Relaxed structures: R3m NiS(10-11) on I4/mmm Mn2Au(110)

3 cells of NiS(10-11) on 4 of Mn2Au(110), with [1-210] along [1-10]; the film is strained by −1.3% and −3.7% in the plane and +2.5% along its normal. The learned potential PET-MAD placed the film on the substrate, for up to three pairs of terminations. DFT then relaxed up to 6 Å on each side of the interface, with the rest of the substrate held and the rest of the film rigid, and the same atoms of each slab alone.

The interface (20 Au, 40 Mn, 36 Ni and 36 S atoms), relaxed in r2SCAN+rVV10:
132
Lattice="9.3513 0 0 -4.6756 8.4534 0 0 0 35.84" pbc="T T F"
Au 0 0 6.975
Au 4.676 0 6.975
Mn 2.338 1.426 6.975
Mn 7.013 1.426 6.975
Mn 0 2.801 6.975
Mn 4.676 2.801 6.975
Au -2.338 4.227 6.975
Au 2.338 4.227 6.975
Mn 0 5.653 6.975
Mn 4.676 5.653 6.975
Mn -2.338 7.027 6.975
Mn 2.338 7.027 6.975
Au 2.338 0 9.313
Au 7.014 0 9.313
Mn 0 1.426 9.313
Mn 4.676 1.426 9.313
Mn 2.338 2.801 9.313
Mn 7.013 2.801 9.313
Au 0 4.227 9.313
Au 4.676 4.227 9.313
Mn -2.338 5.653 9.313
Mn 2.338 5.653 9.313
Mn 0 7.027 9.313
Mn 4.676 7.027 9.313
Au 0 0 11.65
Au 4.676 0 11.65
Mn 2.338 1.426 11.65
Mn 7.013 1.426 11.65
Mn 0 2.801 11.65
Mn 4.676 2.801 11.65
Au -2.338 4.227 11.65
Au 2.338 4.227 11.65
Mn 0 5.653 11.65
Mn 4.676 5.653 11.65
Mn -2.338 7.027 11.65
Mn 2.338 7.027 11.65
Mn -0.035 6.959 13.834
Mn -0.043 1.416 13.888
Mn 4.635 1.445 13.883
Au -0.045 4.245 13.916
Au 4.629 4.194 13.899
Mn 4.631 7.038 13.907
Mn 2.29 2.792 14.089
Mn 6.959 2.794 14.098
Mn -2.39 5.652 14.089
Mn 2.291 5.652 14.079
Au -2.383 8.448 14.137
Au 6.972 -0.001 14.151
Au -0.066 8.305 15.959
Mn -0.118 2.776 16.051
Mn 4.541 5.631 16.058
Au 9.244 0.093 16.174
Mn 4.529 2.835 16.329
Mn -0.153 5.61 16.354
Au 2.254 4.224 16.468
Au 6.766 4.242 16.479
Mn 2.157 1.443 16.65
Mn -2.499 7.025 16.748
Mn 2.185 6.994 16.683
Mn 6.892 1.411 16.762
S 4.292 1.135 17.998
S -0.281 3.853 18.019
S 4.331 6.64 18.012
Ni -0.33 1.722 18.364
Ni 4.334 4.539 18.425
Ni -0.326 7.397 18.375
Ni -1.571 5.301 19.026
Ni -3.775 8.127 19.005
Ni 3.086 8.141 19.021
Ni 3.078 2.52 19.128
Ni 5.574 2.514 19.061
Ni 0.919 5.321 19.069
S 7.398 1.641 19.821
S -1.965 7.276 19.799
S 1.286 7.291 19.847
S 1.268 1.617 19.876
S 2.722 4.472 19.925
S 5.964 4.452 19.897
S 4.344 1.994 20.945
S -0.353 4.818 20.929
S 4.338 7.637 20.941
Ni -0.344 2.651 21.233
Ni -0.337 8.285 21.219
Ni 4.341 5.481 21.255
Ni 0.884 0.684 22.062
Ni 7.783 0.681 22.07
Ni 3.107 3.506 22.074
Ni 5.569 3.506 22.066
Ni -1.565 6.318 22.073
Ni 0.882 6.319 22.064
S 7.451 2.689 22.846
S -1.895 8.332 22.834
S 1.218 2.689 22.854
S 2.773 5.515 22.861
S 5.9 5.512 22.861
S 1.217 8.326 22.852
S 9.012 0.17 23.898
S 4.336 2.988 23.898
S -0.34 5.805 23.898
Ni 4.335 0.834 24.217
Ni -0.341 3.652 24.217
Ni 4.335 6.47 24.217
Ni 0.883 1.692 25.109
Ni 7.787 1.692 25.107
Ni 3.112 4.51 25.107
Ni 5.559 4.51 25.109
Ni -1.564 7.327 25.107
Ni 0.883 7.328 25.109
S 2.825 0.936 25.832
S 5.845 0.937 25.831
S -1.85 3.753 25.832
S 1.17 3.755 25.831
S -3.506 6.572 25.831
S 2.825 6.571 25.832
S -0.341 1.121 26.979
S 4.334 3.939 26.979
S -0.341 6.757 26.979
Ni 4.334 1.791 27.374
Ni -0.341 4.609 27.374
Ni 4.334 7.427 27.374
Ni 1.042 2.61 27.823
Ni 7.627 2.611 27.824
Ni 2.951 5.429 27.824
Ni 5.718 5.428 27.823
Ni -1.724 8.247 27.824
Ni 1.042 8.246 27.823
S 2.652 1.626 28.847
S 6.018 1.626 28.844
S -2.024 4.444 28.847
S 1.343 4.444 28.844
S -3.333 7.261 28.844
S 2.652 7.262 28.847

The strained slab of R3m NiS(10-11) alone (36 Ni and 36 S atoms), relaxed in r2SCAN+rVV10:
72
Lattice="9.3513 0 0 -4.6756 8.4534 0 0 0 25.6" pbc="T T F"
S 3.849 1.592 7.245
S -0.827 4.41 7.244
S 3.85 7.228 7.245
Ni -0.818 2.372 7.825
Ni 3.86 5.19 7.825
Ni -0.818 8.007 7.826
Ni 0.363 0.011 8.599
Ni 7.344 0.017 8.595
Ni 2.668 2.835 8.595
Ni 5.038 2.829 8.598
Ni 0.362 5.647 8.597
Ni -2.008 5.653 8.595
S 0.767 2.043 9.149
S 6.942 2.048 9.139
S 2.267 4.867 9.136
S -2.409 7.684 9.139
S 5.443 4.859 9.151
S 0.767 7.677 9.15
S 3.845 2.264 10.389
S -0.829 5.082 10.389
S 3.845 7.899 10.389
Ni 3.848 0.073 10.644
Ni -0.827 2.891 10.644
Ni 3.848 5.709 10.644
Ni 0.387 0.894 11.546
Ni 5.063 3.713 11.545
Ni 0.388 6.53 11.546
Ni 7.312 0.894 11.555
Ni 2.636 3.711 11.556
Ni -2.04 6.529 11.555
S 5.393 0.112 12.248
S 0.717 2.929 12.248
S 5.392 5.747 12.248
S 2.307 0.112 12.251
S 6.983 2.93 12.251
S 2.307 5.747 12.251
S 8.528 0.365 13.356
S 3.853 3.183 13.356
S -0.823 6 13.356
Ni 3.851 1.029 13.675
Ni -0.824 3.847 13.675
Ni 3.851 6.665 13.675
Ni 0.4 1.887 14.567
Ni 7.304 1.887 14.565
Ni 2.628 4.704 14.565
Ni 5.076 4.705 14.567
Ni -2.047 7.522 14.565
Ni 0.4 7.522 14.567
S 2.342 1.13 15.29
S 5.362 1.131 15.289
S 0.687 3.949 15.289
S 7.018 3.948 15.29
S 2.342 6.766 15.29
S 5.362 6.767 15.289
S 8.527 1.316 16.436
S 3.851 4.134 16.436
S -0.825 6.952 16.436
Ni 3.851 1.986 16.832
Ni -0.824 4.804 16.832
Ni 3.851 7.621 16.832
Ni 0.559 2.805 17.281
Ni 7.144 2.806 17.282
Ni 2.468 5.624 17.282
Ni 5.234 5.623 17.281
Ni -2.208 8.441 17.282
Ni 0.559 8.441 17.281
S 2.169 1.821 18.305
S 5.535 1.821 18.302
S -2.507 4.639 18.305
S 0.859 4.639 18.302
S -3.816 7.456 18.302
S 2.169 7.457 18.305
